Relaxed structures from a DFT study of interstitial H near the interface of amorphous HfO2 on monolayer MoS2

They can include metastable forms and reference structures, such as a clean host or a free molecule. Learned potentials proposed many of the starting structures, and made any amorphous part.

A periodic cell (H9Hf46Mo16O96S32, charge +1), relaxed in r2SCAN+rVV10:
199
Lattice="12.6898 0 0 0 10.9897 0 0 0 19.6023" pbc="T T T"
S 1.37 1.368 1.538
S 4.517 1.373 1.54
S 7.688 1.369 1.501
S 10.894 1.376 1.532
S 6.101 4.111 1.518
S 9.305 4.098 1.51
S 12.485 4.101 1.523
S 10.891 6.846 1.477
S 1.377 6.857 1.518
S 7.691 6.862 1.493
S 2.963 9.626 1.528
S 6.104 9.622 1.543
S 9.298 9.636 1.506
S 12.495 9.621 1.486
S 2.942 4.109 1.564
S 4.506 6.879 1.555
Mo 9.287 5.947 3.038
Mo 10.9 8.687 3.021
Mo 12.47 0.439 3.08
Mo 2.943 0.454 3.106
Mo 6.114 0.459 3.089
Mo 9.282 0.464 3.061
Mo 1.36 3.192 3.113
Mo 4.536 3.199 3.104
Mo 7.703 3.203 3.057
Mo 10.887 3.208 3.087
Mo 2.947 5.946 3.105
Mo 6.119 5.95 3.07
Mo 12.473 5.944 3.062
Mo 1.372 8.69 3.064
Mo 4.534 8.703 3.103
Mo 7.701 8.691 3.054
S 1.337 1.347 4.65
S 7.702 1.382 4.63
S 10.855 1.359 4.633
S 6.138 4.126 4.631
S 9.284 4.132 4.619
S 12.46 4.136 4.645
S 1.357 6.865 4.64
S 4.55 6.862 4.649
S 7.715 6.867 4.608
S 10.863 6.864 4.579
S 9.308 9.584 4.564
S 12.471 9.578 4.595
S 4.535 1.367 4.662
S 2.959 4.116 4.675
S 2.938 9.602 4.654
S 6.138 9.61 4.65
H 8.981 10.075 6.668
H 11.313 7.365 6.853
H 9.013 3.362 7.137
O 2.461 1.977 7.244
O 12.065 2.516 7.343
O 12.139 7.455 7.349
O 11.887 10.601 7.269
O 9.139 10.743 7.346
H 6.279 5.396 7.391
Hf 10.709 1.153 7.526
O 6.669 6.276 7.532
O 1.561 4.706 7.607
O 3.596 6.596 7.576
O 5.304 3.84 7.758
O 4.258 9.743 7.838
O 8.944 2.777 7.912
O 1.854 9.724 8.093
Hf 3.576 4.71 8.221
Hf 3.075 0.463 8.339
O 5.137 1.046 8.257
O 11.013 4.914 8.34
Hf 1.029 2.801 8.351
Hf 12.601 9.21 8.386
Hf 0.076 5.761 8.548
O 7.538 8.943 8.468
Hf 6.558 2.556 8.639
Hf 3.243 8.151 8.667
Hf 5.95 10.174 8.837
O 1.271 7.445 9.091
O 7.476 0.642 9.23
Hf 7.184 7.009 9.235
O 1.022 1.072 9.339
O 10.452 0.68 9.426
O 9.106 6.401 9.405
O 10.71 8.839 9.43
Hf 9.064 10.04 9.395
O 7.446 4.385 9.532
O 2.995 3.191 9.573
Hf 9.571 4.355 9.594
O 5.266 8.036 9.581
O 0.642 4.229 9.958
O 3.645 5.6 10.094
O 3.163 0.164 10.343
O 12.121 6.476 10.415
O 5.924 2.523 10.506
O 0.323 9.647 10.469
O 11.121 3.163 10.556
O 3.024 8.242 10.806
O 8.433 8.522 10.84
O 5.783 10.538 10.77
Hf 10.173 7.306 10.946
O 8.548 2.639 10.977
H 12.172 9.591 10.985
O 6.52 6.215 11.082
Hf 0.945 7.665 11.224
Hf 1.23 0.603 11.254
Hf 10.29 1.546 11.3
Hf 4.636 6.908 11.334
O 8.852 10.922 11.299
Hf 7.07 1.051 11.42
Hf 2.871 4.067 11.375
O 10.208 5.288 11.388
Hf 6.823 4.152 11.535
Hf 12.146 4.642 11.623
O 1.472 5.606 11.916
Hf 4.04 10.155 11.87
O 1.777 2.356 12.097
O 11.658 8.25 12.082
O 12.045 0.722 12.159
O 4.834 4.362 12.199
O 5.26 8.577 12.466
O 2.098 10.298 12.523
Hf 8.259 9.308 12.754
O 4.579 0.623 13.01
O 6.84 2.456 13.013
O 8.17 4.693 13.017
O 9.291 7.401 12.978
O 1.501 7.947 13.072
O 3.74 6.591 13.182
O 7.152 10.9 13.191
O 9.82 1.717 13.279
O 12.321 3.61 13.364
O 9.974 9.845 13.486
O 2.743 4.105 13.628
O 12.198 6.19 13.657
Hf 1.778 6.125 14.031
Hf 11.184 0.388 14.141
Hf 11.061 7.974 14.061
Hf 1.331 2.65 14.173
O 6.014 5.983 14.18
Hf 8.536 3.042 14.267
Hf 5.046 7.796 14.347
Hf 5.897 0.915 14.448
Hf 4.614 4.521 14.425
Hf 8.057 6.302 14.385
O 7.202 8.337 14.389
Hf 1.611 9.506 14.407
O 12.258 9.62 14.539
O 1.716 0.594 14.676
O 3.567 9.136 14.834
O 4.766 2.543 15.09
O 10.003 6.206 15.128
Hf 11.562 4.817 15.185
O 12.445 1.801 15.343
O 0.933 4.598 15.334
O 10.189 3.302 15.445
O 1.375 7.574 15.409
O 7.522 1.821 15.52
O 7.821 4.553 15.496
O 3.413 5.832 15.496
O 5.715 10.315 15.65
O 10.182 0.565 15.798
O 9.939 8.742 15.861
O 2.266 2.648 16.113
O 11.992 6.587 16.419
O 5.25 7.822 16.372
O 7.857 6.952 16.461
O 5.291 4.53 16.576
Hf 7.095 8.919 16.598
Hf 1.288 0.763 16.729
O 1.645 9.719 16.651
Hf 3.906 9.552 16.853
Hf 11.225 2.123 17.036
Hf 4.244 2.516 17.078
Hf 10.168 7.146 17.106
O 8.085 10.564 17.138
O 11.827 4.123 17.162
O 3.352 0.573 17.281
Hf 1.225 4.03 17.312
Hf 7.209 5.094 17.318
Hf 0.822 7.771 17.271
O 12.075 0.159 17.395
Hf 10.261 10.219 17.351
Hf 7.75 1.584 17.494
Hf 3.81 6.029 17.459
O 3.069 7.955 17.805
O 5.803 1.607 17.889
O 1.622 5.967 17.867
O 11.591 8.506 17.938
O 0.545 2.252 18.016
O 7.843 3.463 18.129
O 3.256 4.042 18.052
O 5.661 9.479 18.137
O 9.751 1.298 18.184
O 9.173 5.687 18.216
O 8.924 8.54 18.224
O 5.686 6.105 18.506
H 5.853 10.344 18.532
H 9.551 4.909 18.643
H 5.858 6.878 19.057
H 8.794 8.389 19.167

A periodic cell (H9Hf46Mo16O96S32, net moment 1 μB), relaxed in r2SCAN+rVV10:
199
Lattice="12.6898 0 0 0 10.9897 0 0 0 19.6023" pbc="T T T"
S 1.357 1.393 1.535
S 4.505 1.4 1.533
S 7.674 1.394 1.495
S 10.883 1.399 1.538
S 6.09 4.132 1.514
S 9.296 4.118 1.509
S 12.472 4.12 1.52
S 1.364 6.881 1.509
S 4.494 6.907 1.545
S 7.681 6.884 1.486
S 10.88 6.864 1.473
S 12.486 9.645 1.478
S 2.951 9.653 1.519
S 6.093 9.653 1.535
S 9.289 9.657 1.501
S 2.93 4.132 1.558
Mo 9.275 5.965 3.033
Mo 7.681 8.714 3.042
Mo 10.898 8.706 3.01
Mo 2.93 0.481 3.095
Mo 6.1 0.484 3.08
Mo 9.262 0.488 3.056
Mo 12.462 0.455 3.074
Mo 1.351 3.216 3.107
Mo 4.521 3.225 3.094
Mo 7.691 3.227 3.051
Mo 10.872 3.233 3.086
Mo 2.935 5.969 3.091
Mo 6.104 5.973 3.058
Mo 12.463 5.965 3.053
Mo 1.361 8.714 3.052
Mo 4.523 8.732 3.089
S 9.296 9.601 4.546
S 1.327 1.37 4.636
S 4.522 1.393 4.649
S 7.686 1.406 4.621
S 10.841 1.378 4.63
S 6.125 4.152 4.618
S 9.27 4.154 4.614
S 12.452 4.16 4.636
S 1.349 6.889 4.623
S 4.538 6.89 4.628
S 7.701 6.891 4.592
S 10.854 6.886 4.567
S 2.928 9.628 4.638
S 6.125 9.636 4.636
S 12.464 9.596 4.583
S 2.95 4.144 4.663
H 8.975 10.081 6.635
H 11.405 7.36 6.737
H 8.984 3.361 7.116
O 2.46 1.982 7.253
O 12.163 7.451 7.337
O 11.893 10.612 7.276
O 9.139 10.724 7.338
O 12.053 2.523 7.365
H 6.275 5.399 7.362
Hf 10.699 1.155 7.485
O 6.656 6.276 7.537
O 1.554 4.704 7.614
O 3.594 6.592 7.576
O 5.302 3.835 7.756
O 4.255 9.736 7.843
O 8.924 2.788 7.902
O 1.853 9.718 8.098
Hf 3.572 4.705 8.204
Hf 3.071 0.459 8.331
O 5.133 1.043 8.255
O 11.017 4.911 8.349
Hf 1.026 2.799 8.352
Hf 12.601 9.207 8.371
Hf 0.076 5.766 8.541
O 7.531 8.939 8.468
Hf 6.557 2.555 8.626
Hf 3.243 8.143 8.669
Hf 5.948 10.173 8.829
O 1.272 7.439 9.1
O 7.472 0.639 9.221
Hf 7.177 7.006 9.232
O 1.026 1.069 9.34
O 10.432 0.693 9.4
O 9.102 6.396 9.4
O 10.711 8.838 9.425
Hf 9.065 10.039 9.376
O 7.439 4.386 9.531
O 3.002 3.19 9.57
Hf 9.565 4.352 9.586
O 5.261 8.027 9.585
O 0.659 4.228 9.974
O 3.63 5.605 10.083
O 3.163 0.159 10.337
O 12.117 6.474 10.411
O 5.925 2.519 10.498
O 0.32 9.646 10.46
O 11.123 3.165 10.552
O 3.023 8.239 10.813
O 8.433 8.52 10.834
O 5.783 10.536 10.765
Hf 10.169 7.304 10.937
O 8.548 2.637 10.964
H 12.166 9.595 10.969
O 6.521 6.215 11.083
Hf 0.938 7.667 11.223
Hf 1.23 0.598 11.25
Hf 10.29 1.541 11.279
Hf 4.631 6.89 11.337
O 8.851 10.918 11.287
Hf 7.072 1.05 11.407
Hf 2.847 4.072 11.358
O 10.202 5.287 11.384
Hf 6.815 4.15 11.528
Hf 12.14 4.643 11.619
O 1.463 5.615 11.919
Hf 4.037 10.142 11.859
O 12.04 0.718 12.144
O 1.775 2.35 12.093
O 11.653 8.247 12.076
O 4.823 4.381 12.181
O 5.263 8.57 12.458
O 2.096 10.29 12.518
Hf 8.253 9.304 12.745
O 4.57 0.604 13.012
O 6.833 2.453 13.002
O 8.164 4.689 13.009
O 9.287 7.398 12.972
O 1.494 7.946 13.073
O 3.736 6.595 13.19
O 7.151 10.9 13.182
O 9.815 1.717 13.262
O 12.32 3.611 13.358
O 9.967 9.844 13.476
O 2.736 4.107 13.618
O 12.192 6.192 13.662
Hf 1.771 6.126 14.033
Hf 11.177 0.39 14.129
Hf 11.053 7.975 14.056
Hf 1.327 2.65 14.167
O 6.01 5.986 14.171
Hf 8.53 3.037 14.26
Hf 5.049 7.803 14.344
Hf 5.892 0.907 14.442
Hf 4.605 4.528 14.421
Hf 8.055 6.299 14.38
O 7.203 8.334 14.385
Hf 1.604 9.504 14.405
O 12.252 9.623 14.524
O 1.712 0.592 14.667
O 3.557 9.126 14.833
O 4.76 2.541 15.073
O 10.001 6.205 15.125
Hf 11.556 4.815 15.188
O 12.438 1.799 15.33
O 0.928 4.595 15.331
O 10.184 3.298 15.433
O 1.354 7.573 15.41
O 7.518 1.816 15.512
O 7.816 4.55 15.486
O 3.4 5.825 15.498
O 5.708 10.299 15.633
O 10.177 0.56 15.784
O 9.946 8.734 15.85
O 2.26 2.646 16.103
O 11.987 6.568 16.44
O 5.243 7.814 16.369
O 7.856 6.947 16.454
O 5.287 4.529 16.554
Hf 7.087 8.907 16.607
O 1.638 9.717 16.647
Hf 1.285 0.76 16.721
Hf 3.9 9.549 16.851
Hf 11.22 2.115 17.029
Hf 4.24 2.516 17.063
Hf 10.166 7.144 17.11
O 8.081 10.557 17.111
O 11.823 4.11 17.155
O 3.349 0.571 17.263
Hf 1.221 4.026 17.311
Hf 7.211 5.087 17.315
Hf 0.817 7.767 17.279
Hf 10.256 10.216 17.344
O 12.072 0.155 17.377
Hf 7.743 1.573 17.491
Hf 3.807 6.026 17.462
O 3.059 7.951 17.792
O 5.795 1.603 17.865
O 1.622 5.961 17.862
O 11.587 8.509 17.926
O 0.541 2.244 18.002
O 3.254 4.036 18.037
O 7.848 3.451 18.106
O 5.651 9.476 18.126
O 9.746 1.282 18.166
O 9.165 5.68 18.203
O 8.918 8.542 18.215
O 5.683 6.071 18.492
H 5.839 10.318 18.566
H 9.534 4.935 18.694
H 5.843 6.72 19.189
H 8.799 8.436 19.167

A periodic cell (H9Hf46Mo16O96S32, charge -1), relaxed in r2SCAN+rVV10:
199
Lattice="12.6898 0 0 0 10.9897 0 0 0 19.6023" pbc="T T T"
S 7.613 1.386 1.354
S 1.356 1.359 1.524
S 4.501 1.376 1.536
S 6.088 4.105 1.516
S 9.29 4.072 1.509
S 12.451 4.068 1.521
S 1.359 6.836 1.51
S 10.876 6.809 1.457
S 4.496 6.886 1.542
S 7.69 6.871 1.48
S 2.96 9.621 1.517
S 6.112 9.636 1.536
S 12.508 9.594 1.481
S 9.326 9.668 1.527
S 10.846 1.313 1.579
S 2.917 4.101 1.556
Mo 7.672 3.127 3.049
Mo 9.267 5.939 3.034
Mo 10.952 8.627 3.017
Mo 7.707 8.695 3.042
Mo 12.508 0.389 3.078
Mo 2.921 0.451 3.095
Mo 6.148 0.507 3.076
Mo 9.06 0.569 3.061
Mo 1.338 3.178 3.109
Mo 4.511 3.203 3.093
Mo 10.864 3.178 3.093
Mo 2.935 5.937 3.091
Mo 12.447 5.917 3.056
Mo 6.114 5.961 3.054
Mo 1.377 8.671 3.057
Mo 4.527 8.714 3.089
S 9.326 9.622 4.52
S 10.807 1.3 4.627
S 4.522 1.369 4.642
S 6.125 4.125 4.609
S 9.255 4.108 4.618
S 12.434 4.11 4.642
S 1.348 6.842 4.627
S 10.848 6.832 4.59
S 4.545 6.867 4.627
S 7.707 6.877 4.596
S 12.489 9.549 4.593
S 2.941 9.596 4.644
S 6.143 9.623 4.636
S 1.328 1.34 4.651
S 2.943 4.115 4.667
S 7.614 1.423 4.759
H 8.988 10.075 6.603
H 11.457 7.348 6.696
H 8.96 3.352 7.101
O 2.463 1.99 7.267
H 6.28 5.407 7.341
O 12.182 7.45 7.338
O 11.923 10.628 7.287
O 9.164 10.685 7.337
Hf 10.701 1.152 7.431
O 12.048 2.53 7.395
O 6.648 6.282 7.547
O 1.557 4.704 7.626
O 3.597 6.594 7.58
O 5.308 3.838 7.762
O 8.919 2.808 7.91
O 4.262 9.735 7.855
O 1.865 9.717 8.113
Hf 3.578 4.706 8.199
Hf 3.079 0.462 8.336
O 5.136 1.047 8.265
Hf 1.027 2.801 8.362
O 11.037 4.916 8.363
Hf 12.611 9.21 8.367
Hf 0.088 5.776 8.544
O 7.532 8.936 8.477
Hf 6.568 2.557 8.612
Hf 3.255 8.14 8.681
Hf 5.957 10.177 8.83
O 1.283 7.442 9.114
O 7.479 0.638 9.215
Hf 7.181 7.005 9.236
O 1.042 1.073 9.35
O 10.42 0.709 9.373
O 9.11 6.399 9.396
O 10.725 8.841 9.427
Hf 9.077 10.042 9.362
O 7.441 4.4 9.536
O 3.018 3.194 9.573
Hf 9.569 4.352 9.58
O 5.265 8.02 9.596
O 0.691 4.23 10.001
O 3.624 5.617 10.079
O 3.175 0.162 10.344
O 12.123 6.477 10.415
O 5.94 2.522 10.495
O 0.327 9.652 10.46
O 11.134 3.173 10.551
O 3.032 8.241 10.829
O 8.444 8.522 10.835
O 5.794 10.54 10.768
Hf 10.174 7.308 10.936
O 8.558 2.642 10.955
H 12.169 9.603 10.963
O 6.534 6.222 11.094
Hf 0.941 7.675 11.23
Hf 1.241 0.599 11.256
Hf 10.298 1.542 11.258
Hf 2.827 4.083 11.347
Hf 4.638 6.877 11.35
O 8.859 10.921 11.282
Hf 7.084 1.054 11.405
O 10.202 5.291 11.385
Hf 6.819 4.154 11.528
Hf 12.139 4.651 11.623
O 1.462 5.635 11.93
Hf 4.048 10.138 11.86
O 12.044 0.723 12.134
O 1.781 2.352 12.098
O 11.657 8.252 12.078
O 4.822 4.411 12.169
O 5.277 8.57 12.456
O 2.106 10.292 12.522
Hf 8.257 9.309 12.743
O 4.578 0.59 13.028
O 6.839 2.454 13.003
O 8.166 4.688 13.015
O 9.292 7.402 12.974
O 1.495 7.956 13.082
O 9.817 1.725 13.249
O 3.741 6.608 13.207
O 7.162 10.909 13.186
O 12.325 3.622 13.358
O 9.97 9.85 13.473
O 2.737 4.119 13.613
O 12.192 6.203 13.671
Hf 1.772 6.138 14.041
Hf 11.178 0.403 14.121
Hf 11.053 7.986 14.062
Hf 1.33 2.661 14.168
O 6.015 6 14.172
Hf 8.529 3.033 14.275
Hf 5.063 7.822 14.349
Hf 4.604 4.547 14.42
Hf 8.061 6.303 14.382
O 7.214 8.34 14.388
Hf 1.607 9.513 14.411
Hf 5.904 0.913 14.453
O 12.256 9.637 14.515
O 1.716 0.602 14.664
O 3.56 9.131 14.839
O 4.762 2.554 15.058
O 10.004 6.216 15.133
Hf 11.557 4.828 15.196
O 12.441 1.808 15.323
O 0.928 4.606 15.333
O 10.191 3.306 15.428
O 1.345 7.584 15.417
O 7.522 1.82 15.539
O 7.82 4.559 15.487
O 3.39 5.825 15.507
O 5.712 10.295 15.636
O 10.184 0.565 15.775
O 9.959 8.739 15.849
O 2.259 2.66 16.098
O 5.246 7.814 16.371
O 5.288 4.541 16.543
O 11.988 6.571 16.459
O 7.866 6.956 16.46
Hf 7.093 8.911 16.626
O 1.64 9.727 16.648
Hf 1.288 0.771 16.718
Hf 3.906 9.561 16.856
Hf 11.222 2.122 17.028
Hf 4.237 2.538 17.051
Hf 10.169 7.157 17.127
O 8.086 10.565 17.098
O 3.35 0.58 17.25
O 11.826 4.115 17.155
Hf 1.222 4.038 17.314
Hf 7.219 5.095 17.319
Hf 0.819 7.778 17.29
Hf 10.259 10.229 17.344
O 12.077 0.164 17.368
Hf 7.729 1.569 17.543
Hf 3.811 6.039 17.467
O 3.058 7.962 17.789
O 5.774 1.626 17.852
O 1.624 5.972 17.864
O 11.592 8.525 17.927
O 0.546 2.252 17.995
O 3.254 4.052 18.033
O 7.858 3.457 18.093
O 5.655 9.453 18.132
O 9.755 1.283 18.156
O 9.168 5.681 18.199
O 8.925 8.56 18.222
O 5.689 6.066 18.489
H 9.527 4.969 18.745
H 5.847 10.221 18.687
H 5.842 6.654 19.24
H 8.847 8.551 19.188

A periodic cell (H9Hf46Mo16O96S32, charge +1), relaxed in r2SCAN+rVV10:
199
Lattice="12.6898 0 0 0 10.9897 0 0 0 19.6023" pbc="T T T"
S 1.397 1.393 1.54
S 4.545 1.399 1.544
S 7.715 1.394 1.504
S 10.921 1.401 1.534
S 6.129 4.136 1.524
S 9.333 4.121 1.516
S 12.512 4.124 1.527
S 1.406 6.878 1.519
S 7.718 6.884 1.496
S 10.919 6.868 1.481
S 2.992 9.65 1.527
S 6.135 9.648 1.543
S 12.522 9.644 1.487
S 9.328 9.66 1.505
S 2.972 4.134 1.568
S 4.536 6.903 1.56
Mo 9.316 5.971 3.043
Mo 10.928 8.711 3.025
Mo 2.97 0.478 3.106
Mo 6.143 0.483 3.091
Mo 9.31 0.487 3.063
Mo 12.497 0.463 3.082
Mo 1.389 3.217 3.116
Mo 4.563 3.224 3.109
Mo 7.731 3.227 3.063
Mo 10.915 3.231 3.091
Mo 2.975 5.971 3.109
Mo 6.147 5.975 3.075
Mo 12.501 5.968 3.066
Mo 1.401 8.714 3.063
Mo 4.564 8.728 3.102
Mo 7.731 8.716 3.055
S 7.73 1.404 4.633
S 10.882 1.382 4.638
S 6.166 4.15 4.637
S 9.313 4.155 4.625
S 12.489 4.159 4.649
S 1.384 6.891 4.643
S 7.744 6.893 4.611
S 10.893 6.888 4.585
S 9.336 9.609 4.567
S 12.501 9.602 4.597
S 1.365 1.37 4.652
S 4.562 1.389 4.664
S 2.986 4.142 4.678
S 4.578 6.89 4.652
S 2.968 9.626 4.65
S 6.168 9.634 4.65
H 8.966 10.091 6.686
H 11.279 7.467 6.891
H 8.982 3.375 7.143
O 2.511 2.066 7.228
O 12.046 2.552 7.347
O 11.89 10.644 7.265
H 6.287 5.441 7.377
O 12.098 7.532 7.399
O 9.143 10.751 7.368
Hf 10.713 1.17 7.54
O 6.714 6.301 7.53
O 1.561 4.753 7.603
O 3.653 6.586 7.596
O 5.323 3.856 7.776
O 4.315 9.768 7.797
O 8.913 2.802 7.928
O 1.963 9.763 7.88
Hf 3.573 4.694 8.237
Hf 3.127 0.53 8.297
O 5.173 1.075 8.259
Hf 1.027 2.84 8.338
O 10.991 4.97 8.314
Hf 0.111 9.292 8.305
O 7.547 8.956 8.488
Hf 0.069 5.806 8.553
Hf 3.29 8.171 8.62
Hf 6.582 2.598 8.651
Hf 5.948 10.174 8.844
O 1.305 7.487 9.03
O 7.485 0.646 9.251
O 1.04 1.068 9.256
Hf 7.193 6.996 9.26
O 10.431 0.691 9.445
O 9.14 6.463 9.426
Hf 8.973 10.125 9.427
O 7.46 4.448 9.548
O 2.962 3.178 9.574
Hf 9.59 4.39 9.582
O 5.284 8.055 9.562
O 10.764 8.945 9.585
O 0.572 4.245 9.894
O 3.683 5.548 10.117
O 3.159 0.145 10.292
H 11.305 9.414 10.264
O 0.414 9.671 10.307
O 12.141 6.529 10.435
O 5.926 2.549 10.507
O 11.099 3.179 10.54
O 3.042 8.259 10.757
O 5.777 10.555 10.776
O 8.439 8.542 10.866
O 8.515 2.651 10.988
Hf 10.15 7.265 11.049
O 6.499 6.231 11.105
Hf 1.154 0.523 11.172
Hf 0.87 7.884 11.161
Hf 10.275 1.58 11.317
Hf 4.598 6.932 11.316
O 8.829 10.949 11.333
Hf 2.914 4.003 11.42
O 10.212 5.277 11.403
Hf 7.047 1.071 11.454
Hf 6.829 4.17 11.556
Hf 12.185 4.654 11.627
O 1.491 5.463 11.932
Hf 4.02 10.17 11.85
O 1.762 2.296 12.062
O 11.611 8.267 12.115
O 12.015 0.726 12.154
O 4.856 4.302 12.249
O 5.229 8.589 12.47
O 2.05 10.244 12.464
Hf 8.234 9.3 12.783
O 4.554 0.626 13.012
O 6.824 2.449 13.039
O 8.17 4.68 13.039
O 9.264 7.377 13.01
O 1.471 7.891 13.021
O 3.727 6.571 13.151
O 7.125 10.89 13.207
O 9.795 1.706 13.292
O 12.295 3.561 13.342
O 9.943 9.822 13.517
O 2.764 4.026 13.649
O 12.16 6.14 13.607
Hf 1.772 6.078 13.983
Hf 11.165 0.361 14.131
Hf 1.315 2.594 14.131
Hf 11.06 7.942 14.094
O 5.995 5.962 14.191
Hf 8.513 3.02 14.293
Hf 5.019 7.768 14.336
Hf 4.619 4.473 14.444
Hf 8.029 6.282 14.412
O 7.174 8.32 14.401
Hf 1.594 9.461 14.369
Hf 5.872 0.888 14.469
O 1.697 0.548 14.647
O 12.244 9.592 14.552
O 3.55 9.124 14.816
O 4.758 2.505 15.124
Hf 11.546 4.782 15.148
O 9.969 6.153 15.138
O 12.428 1.763 15.332
O 0.916 4.568 15.298
O 1.38 7.543 15.361
O 7.502 1.789 15.54
O 10.171 3.271 15.452
O 7.782 4.524 15.517
O 3.406 5.805 15.473
O 5.689 10.297 15.672
O 10.168 0.533 15.798
O 9.906 8.707 15.869
O 2.243 2.605 16.096
O 11.971 6.616 16.317
O 5.22 7.801 16.361
O 7.828 6.927 16.479
O 5.267 4.503 16.595
Hf 7.067 8.893 16.609
O 1.626 9.685 16.624
Hf 1.259 0.729 16.704
Hf 3.877 9.524 16.843
Hf 11.205 2.102 17.028
Hf 4.21 2.475 17.096
O 11.809 4.122 17.138
Hf 10.155 7.109 17.104
Hf 0.807 7.75 17.226
O 8.062 10.534 17.156
O 3.319 0.54 17.286
Hf 1.202 4 17.276
Hf 7.181 5.068 17.341
O 12.057 0.126 17.394
Hf 3.781 6 17.441
Hf 10.242 10.191 17.351
Hf 7.724 1.556 17.515
O 1.587 5.943 17.823
O 3.042 7.925 17.792
O 5.775 1.578 17.909
O 11.585 8.457 17.931
O 0.511 2.23 17.99
O 3.218 4.015 18.044
O 5.629 9.434 18.145
O 9.735 1.277 18.18
O 7.814 3.436 18.151
O 9.154 5.66 18.223
O 8.921 8.509 18.234
O 5.65 6.095 18.506
H 5.822 10.292 18.553
H 9.529 4.881 18.652
H 5.809 6.885 19.036
H 8.794 8.337 19.173
